Relaxed structures: I4/mmm La2BiO2(103) on R-3m CdCN2(11-20)

3 cells of La2BiO2(103) on 4 of CdCN2(11-20), with [3-1-1] along [1-102]; the film is strained by +4.3% and +0.5% in the plane and −2.5% along its normal. The learned potential PET-MAD placed the film on the substrate, for up to three pairs of terminations. DFT then relaxed up to 6 Å on each side of the interface, with the rest of the substrate held and the rest of the film rigid, and the same atoms of each slab alone.

The strained slab of I4/mmm La2BiO2(103) alone (12 Bi, 24 La and 24 O atoms), relaxed in r2SCAN+rVV10:
60
Lattice="8.178 5.6427 0 -4.7344 11.2854 0 0 0 24" pbc="T T F"
O -0.707 2.797 6.782
O -2.296 6.535 6.787
O -3.937 10.301 6.808
Bi 1.803 10.903 7.288
Bi 0.512 13.95 7.284
La -0.213 7.436 7.448
La 1.392 3.662 7.451
La 7.402 6.217 7.489
Bi 3.649 6.836 7.474
La 5.865 9.961 7.473
La -1.821 11.178 7.482
La 4.241 13.713 7.479
O 1.319 1.454 8.221
O -0.207 5.211 8.186
O -1.82 8.948 8.212
O 1.852 3.865 9.712
O 0.267 7.63 9.71
O -1.367 11.366 9.764
La 4.003 4.766 10.306
La 2.42 8.537 10.304
La 0.804 12.28 10.332
La 0.275 5.417 10.545
Bi 6.371 8.008 10.542
Bi 4.81 11.717 10.531
Bi 3.216 15.489 10.54
La 1.815 1.652 10.573
La -1.334 9.157 10.566
O 2.375 6.301 11.175
O 0.777 10.042 11.186
O -0.81 13.824 11.186
O 4.49 4.977 12.676
O 2.912 8.739 12.676
O 1.334 12.5 12.676
La 6.56 5.845 13.303
La 4.982 9.607 13.303
La 3.404 13.368 13.303
La 2.823 6.492 13.468
La 1.245 10.254 13.468
La -0.333 14.016 13.468
Bi 0.802 3.415 13.719
Bi -0.776 7.177 13.719
Bi -2.355 10.939 13.719
O 4.963 7.387 14.167
O 3.385 11.148 14.167
O 1.807 14.91 14.167
O 6.859 5.967 15.745
O 5.28 9.728 15.745
O 3.702 13.49 15.745
Bi 2.824 4.276 16.247
Bi 1.246 8.037 16.247
Bi -0.332 11.799 16.247
La 5.261 7.511 16.412
La 3.683 11.273 16.412
La 2.104 15.034 16.412
La 0.752 1.199 16.558
La -0.826 4.961 16.558
La -2.404 8.723 16.558
O -0.904 2.711 17.205
O -2.482 6.473 17.205
O -4.061 10.234 17.205
